Relaxed structures from a DFT study of Zr(NMe2)4 adsorbed on hydroxylated wurtzite ZnO(10-10), with 3.0 terminal OH, 3.0 bridging OH and 3.0 H2O per nm²

They can include metastable forms and reference structures, such as a clean host or a free molecule. Learned potentials proposed many of the starting structures, and made any amorphous part.

A slab (C8H56N4O80Zn64Zr), relaxed in r2SCAN+rVV10 with the first 88 atoms held:
213
Lattice="12.9027 0 0 0 10.3924 0 0 0 38" pbc="T T F"
H 1.854 4.167 5.003
H 8.318 4.17 5.008
H 1.847 9.373 5
H 8.319 9.37 5.009
H 6.069 4.037 5.57
H 12.515 4.037 5.569
H 6.075 9.238 5.571
H 12.517 9.236 5.568
O 1.286 4.003 5.761
O 5.088 4.026 5.765
O 7.744 4.007 5.762
O 11.533 4.026 5.764
O 1.282 9.206 5.76
O 5.092 9.226 5.764
O 7.747 9.205 5.763
O 11.533 9.224 5.76
H 4.942 3.122 6.176
H 11.389 3.121 6.174
H 4.946 8.321 6.171
H 11.388 8.32 6.169
H 1.544 2.453 6.562
H 7.999 2.456 6.565
H 1.546 7.647 6.561
H 8.002 7.651 6.565
O 4.84 1.925 7.349
O 11.291 1.925 7.347
Zn 1.596 5.087 7.326
Zn 8.048 5.091 7.327
O 4.841 7.121 7.347
O 11.292 7.121 7.347
Zn 1.595 10.286 7.326
Zn 8.048 10.287 7.33
Zn 4.858 0.016 7.388
Zn 11.307 0.016 7.384
O 1.598 1.899 7.387
O 8.049 1.902 7.389
Zn 4.857 5.213 7.388
Zn 11.308 5.212 7.388
O 1.599 7.095 7.386
O 8.051 7.097 7.39
Zn 3.285 2.573 8.286
Zn 6.37 2.577 8.334
Zn 9.738 2.574 8.288
Zn 12.822 2.575 8.333
O 3.223 4.545 8.29
O 9.675 4.546 8.292
Zn 3.287 7.769 8.285
Zn 6.372 7.772 8.333
Zn 9.739 7.77 8.288
Zn 12.823 7.772 8.332
O 3.223 9.742 8.289
O 9.676 9.742 8.292
O 0.008 4.541 8.365
O 6.46 4.542 8.366
O 0.007 9.737 8.365
O 6.46 9.737 8.367
O 3.217 1.942 10.145
O 9.669 1.943 10.146
O 3.217 7.139 10.144
O 9.669 7.139 10.147
O 0 1.941 10.18
O 6.451 1.942 10.181
Zn 0.002 5.164 10.217
Zn 3.221 5.161 10.169
Zn 6.453 5.164 10.218
Zn 9.673 5.161 10.171
O 0 7.138 10.18
O 6.451 7.138 10.181
Zn 0.001 10.359 10.217
Zn 3.221 10.357 10.169
Zn 6.452 10.36 10.218
Zn 9.673 10.357 10.171
Zn 1.617 2.58 11.08
Zn 4.825 2.575 11.082
Zn 8.068 2.58 11.08
Zn 11.278 2.576 11.082
O 1.624 4.546 11.136
O 4.824 4.545 11.131
O 8.075 4.546 11.136
O 11.277 4.545 11.132
Zn 1.617 7.777 11.079
Zn 4.826 7.771 11.081
Zn 8.068 7.777 11.08
Zn 11.279 7.772 11.082
O 1.623 9.742 11.136
O 4.824 9.74 11.131
O 8.075 9.743 11.136
O 11.276 9.74 11.132
O 11.289 1.96 12.949
O 1.604 7.155 12.949
O 1.618 1.966 12.959
O 4.835 1.96 12.965
O 8.042 1.964 12.951
Zn 1.621 5.186 12.991
Zn 4.838 5.182 12.986
Zn 8.055 5.189 12.99
Zn 11.289 5.185 12.982
O 4.84 7.156 12.959
O 8.048 7.157 12.95
O 11.291 7.154 12.954
Zn 1.615 10.39 12.986
Zn 4.837 10.38 12.986
Zn 8.053 10.388 12.989
Zn 11.29 10.382 12.977
Zn 0 2.589 13.886
Zn 3.227 2.57 13.926
Zn 6.443 2.583 13.924
Zn 9.663 2.586 13.87
O 3.227 4.544 13.916
O 0.005 4.564 13.918
O 6.45 4.562 13.934
O 9.671 4.558 13.904
Zn -0.001 7.769 13.904
Zn 3.215 7.787 13.875
Zn 6.451 7.776 13.913
Zn 9.667 7.778 13.873
O 0.003 9.745 13.904
O 9.673 9.75 13.889
O 3.219 9.761 13.923
O 6.449 9.753 13.927
Zn 9.756 0.005 15.728
Zn 12.829 -0.001 15.748
O 9.664 1.967 15.715
O 12.888 1.966 15.745
O 3.199 7.133 15.717
O 9.662 7.151 15.721
Zn 3.288 0.014 15.774
Zn 6.381 0.02 15.782
O 3.223 1.979 15.803
O 6.447 1.987 15.798
Zn 3.309 5.163 15.763
Zn 6.386 5.164 15.8
Zn 9.75 5.185 15.751
Zn 12.836 5.178 15.778
O 6.458 7.142 15.788
O 12.894 7.151 15.781
Zn 4.816 7.822 16.635
Zn 11.271 2.632 16.672
O 1.617 4.502 16.698
O 8.078 4.507 16.708
O 11.287 4.543 16.737
Zn 1.613 7.701 16.741
Zn 11.267 7.83 16.682
O 1.605 9.706 16.681
O 4.832 9.72 16.706
O 8.075 9.718 16.653
O 11.289 9.739 16.715
Zn 1.599 2.491 16.777
Zn 8.072 2.49 16.784
Zn 4.84 2.622 16.836
O 4.838 4.548 16.781
Zn 8.076 7.717 16.753
H 1.659 5.062 17.516
H 8.132 5.058 17.53
H 1.536 10.284 17.493
H 8.173 10.296 17.464
H 4.817 0.524 17.878
H 11.217 0.526 17.861
H 11.193 5.743 17.902
H 4.723 5.806 17.914
O 1.391 1.391 18.345
O 8.488 1.394 18.3
O 11.099 1.425 18.303
O 1.906 6.634 18.33
O 11.054 6.648 18.317
O 4.56 6.711 18.315
O 8.4 6.654 18.331
O 4.843 1.392 18.361
H 10.109 1.442 18.502
H 3.576 6.707 18.5
H 10.071 6.667 18.51
H 0.493 1.467 18.69
H 7.851 1.333 19.038
H 3.729 4.349 19.049
H 1.273 6.752 19.042
H 6.266 9.453 18.965
H 7.844 6.839 19.092
H 3.839 9.372 19.089
H 6.348 4.87 19.155
H 2.54 0.891 19.531
H 7.964 9.331 19.453
H 2.305 8.92 19.847
C 6.944 9.512 19.823
C 3.254 9.444 20.008
C 3.877 4.035 20.092
C 6.268 4.522 20.195
N 3.028 0.467 20.348
H 3.137 3.235 20.275
N 5.214 3.555 20.355
N 6.845 0.407 20.484
Zr 5.095 1.545 20.504
H 7.228 4.079 20.474
H 6.7 8.677 20.505
H 3.594 4.871 20.748
H 6.107 5.412 20.824
H 3.791 8.939 20.815
H 8.87 0.537 21.073
H 1.126 0.136 21.22
C 7.862 0.539 21.514
C 2.091 0.591 21.474
H 1.932 1.643 21.707
H 7.731 1.473 22.065
H 7.819 10.106 22.24
H 2.498 0.102 22.357
N 4.898 1.421 22.595
H 5.389 9.768 22.641
H 4.367 3.413 22.967
C 5.062 0.177 23.312
C 4.452 2.46 23.494
H 4.132 10.235 23.804
H 3.472 2.229 23.947
H 5.816 0.264 24.11
H 5.155 2.6 24.331

A slab (C8H56N4O80Zn64Zr), relaxed in r2SCAN+rVV10 with the first 88 atoms held:
213
Lattice="12.9027 0 0 0 10.3924 0 0 0 38" pbc="T T F"
H 1.854 4.167 5.003
H 8.318 4.17 5.008
H 1.847 9.373 5
H 8.319 9.37 5.009
H 6.069 4.037 5.57
H 12.515 4.037 5.569
H 6.075 9.238 5.571
H 12.517 9.236 5.568
O 1.286 4.003 5.761
O 5.088 4.026 5.765
O 7.744 4.007 5.762
O 11.533 4.026 5.764
O 1.282 9.206 5.76
O 5.092 9.226 5.764
O 7.747 9.205 5.763
O 11.533 9.224 5.76
H 4.942 3.122 6.176
H 11.389 3.121 6.174
H 4.946 8.321 6.171
H 11.388 8.32 6.169
H 1.544 2.453 6.562
H 7.999 2.456 6.565
H 1.546 7.647 6.561
H 8.002 7.651 6.565
O 4.84 1.925 7.349
O 11.291 1.925 7.347
Zn 1.596 5.087 7.326
Zn 8.048 5.091 7.327
O 4.841 7.121 7.347
O 11.292 7.121 7.347
Zn 1.595 10.286 7.326
Zn 8.048 10.287 7.33
Zn 4.858 0.016 7.388
Zn 11.307 0.016 7.384
O 1.598 1.899 7.387
O 8.049 1.902 7.389
Zn 4.857 5.213 7.388
Zn 11.308 5.212 7.388
O 1.599 7.095 7.386
O 8.051 7.097 7.39
Zn 3.285 2.573 8.286
Zn 6.37 2.577 8.334
Zn 9.738 2.574 8.288
Zn 12.822 2.575 8.333
O 3.223 4.545 8.29
O 9.675 4.546 8.292
Zn 3.287 7.769 8.285
Zn 6.372 7.772 8.333
Zn 9.739 7.77 8.288
Zn 12.823 7.772 8.332
O 3.223 9.742 8.289
O 9.676 9.742 8.292
O 0.008 4.541 8.365
O 6.46 4.542 8.366
O 0.007 9.737 8.365
O 6.46 9.737 8.367
O 3.217 1.942 10.145
O 9.669 1.943 10.146
O 3.217 7.139 10.144
O 9.669 7.139 10.147
O 0 1.941 10.18
O 6.451 1.942 10.181
Zn 0.002 5.164 10.217
Zn 3.221 5.161 10.169
Zn 6.453 5.164 10.218
Zn 9.673 5.161 10.171
O 0 7.138 10.18
O 6.451 7.138 10.181
Zn 0.001 10.359 10.217
Zn 3.221 10.357 10.169
Zn 6.452 10.36 10.218
Zn 9.673 10.357 10.171
Zn 1.617 2.58 11.08
Zn 4.825 2.575 11.082
Zn 8.068 2.58 11.08
Zn 11.278 2.576 11.082
O 1.624 4.546 11.136
O 4.824 4.545 11.131
O 8.075 4.546 11.136
O 11.277 4.545 11.132
Zn 1.617 7.777 11.079
Zn 4.826 7.771 11.081
Zn 8.068 7.777 11.08
Zn 11.279 7.772 11.082
O 1.623 9.742 11.136
O 4.824 9.74 11.131
O 8.075 9.743 11.136
O 11.276 9.74 11.132
O 8.049 1.961 12.949
O 1.606 1.964 12.956
O 4.842 1.962 12.955
O 11.295 1.959 12.951
Zn 1.612 5.189 12.991
Zn 4.839 5.186 12.984
Zn 8.056 5.192 12.99
Zn 11.291 5.184 12.984
O 1.602 7.158 12.953
O 4.841 7.157 12.957
O 8.046 7.16 12.954
O 11.292 7.154 12.956
Zn 1.611 10.386 12.989
Zn 4.839 10.382 12.982
Zn 8.056 10.384 12.99
Zn 11.29 10.379 12.981
Zn 3.223 2.586 13.884
Zn 6.452 2.588 13.906
Zn 9.67 2.584 13.87
Zn 12.9 2.578 13.91
O 0.003 4.555 13.922
O 3.224 4.56 13.917
O 6.449 4.567 13.939
O 9.67 4.557 13.901
Zn 3.218 7.78 13.88
Zn 6.448 7.774 13.92
Zn 9.667 7.777 13.88
Zn 12.899 7.774 13.912
O 9.672 9.749 13.894
O 0.002 9.751 13.915
O 3.224 9.754 13.909
O 6.447 9.751 13.925
Zn 9.758 0.001 15.739
O 3.233 1.973 15.739
O 9.667 1.966 15.712
O 9.655 7.143 15.725
O 3.221 7.155 15.732
Zn 3.283 0.004 15.754
O 6.452 1.971 15.776
O 12.888 1.962 15.783
Zn 3.307 5.188 15.764
Zn 6.376 5.191 15.801
Zn 9.745 5.179 15.75
Zn 12.827 5.179 15.78
O 12.896 7.148 15.787
O 6.438 7.165 15.803
Zn 6.39 10.391 15.779
Zn 12.824 10.379 15.775
Zn 4.833 2.627 16.705
Zn 11.263 2.625 16.712
O 1.616 4.506 16.694
O 8.062 4.508 16.702
O 11.281 4.537 16.736
Zn 1.616 7.716 16.745
Zn 11.263 7.822 16.692
Zn 4.815 7.854 16.697
O 1.606 9.705 16.663
O 8.071 9.705 16.655
O 11.281 9.726 16.722
Zn 1.6 2.488 16.762
Zn 8.073 2.5 16.76
O 4.833 4.545 16.779
Zn 8.075 7.712 16.765
O 4.83 9.77 16.754
H 1.651 5.053 17.517
H 8.116 5.063 17.525
H 1.632 10.308 17.476
H 8.161 10.31 17.455
H 4.834 0.535 17.855
H 11.206 0.556 17.945
H 11.179 5.729 17.902
H 4.729 5.784 17.938
O 1.836 1.331 18.283
H 2.805 1.285 18.332
O 4.781 1.431 18.341
O 8.423 1.358 18.252
O 11.018 1.456 18.331
O 8.366 6.616 18.33
O 11.036 6.633 18.319
O 1.932 6.666 18.334
O 4.574 6.686 18.347
H 10.017 1.433 18.471
H 10.056 6.647 18.514
H 3.583 6.702 18.514
H 3.395 3.903 18.87
H 7.809 1.278 19.015
H 7.806 6.806 19.088
H 1.359 6.868 19.078
H 6.261 3.738 19.223
H 6.1 9.302 19.384
H 7.87 9.253 19.465
C 3.017 3.997 19.891
H 2.034 4.48 19.853
H 2.271 2.133 19.998
C 6.96 9.494 20.039
C 6.497 4.08 20.244
H 2.514 10.305 20.207
H 7.594 4.137 20.317
H 6.096 5.103 20.32
Zr 5.134 1.504 20.389
H 3.7 4.642 20.447
N 6.976 0.478 20.503
N 2.954 2.68 20.536
H 9.075 0.497 20.799
H 3.083 8.762 20.859
H 6.904 8.779 20.875
C 2.935 9.828 21.097
N 5.926 3.188 21.235
C 8.139 0.72 21.334
N 4.175 0.061 21.505
H 8.168 1.765 21.645
C 2.482 2.815 21.918
H 2.167 9.876 21.887
H 1.525 3.348 21.967
H 8.132 0.091 22.239
H 2.372 1.83 22.367
H 3.22 3.378 22.493
H 4.888 8.724 22.498
C 6.18 3.614 22.587
C 4.744 9.804 22.663
H 7.256 3.727 22.788
H 5.711 4.586 22.804
H 5.718 10.236 22.91
H 5.782 2.886 23.298
H 4.096 9.91 23.547

The free adsorbate (C8H24N4Zr), relaxed in r2SCAN+rVV10:
37
C8H24N4Zr
Zr -0.021 0 0.007
C 0.217 0.664 2.874
N 0.064 -0.482 2.002
C 0.099 -1.732 2.722
H -0.6 0.736 3.608
H 1.164 0.637 3.435
H 0.213 1.597 2.294
H 1.047 -1.864 3.266
H -0.012 -2.569 2.031
H -0.709 -1.795 3.466
C -2.06 1.177 -1.792
N -1.77 1.01 -0.383
C -2.818 1.527 0.463
H -2.153 2.237 -2.073
H -1.259 0.747 -2.408
H -2.996 0.675 -2.084
H -2.567 1.376 1.515
H -3.781 1.029 0.272
H -2.976 2.604 0.303
C 2.895 0.801 0.033
N 1.6 1.171 -0.497
C 1.654 2.399 -1.254
H 2.824 -0.117 0.629
H 3.314 1.583 0.685
H 3.628 0.617 -0.767
H 0.663 2.661 -1.633
H 2.009 3.242 -0.642
H 2.335 2.318 -2.115
C 1.168 -2.329 -1.796
N 0.06 -1.754 -1.069
C -1.158 -2.518 -1.24
H 1.388 -3.352 -1.459
H 0.964 -2.383 -2.877
H 2.07 -1.728 -1.659
H -1.053 -3.545 -0.859
H -1.988 -2.05 -0.698
H -1.454 -2.591 -2.298
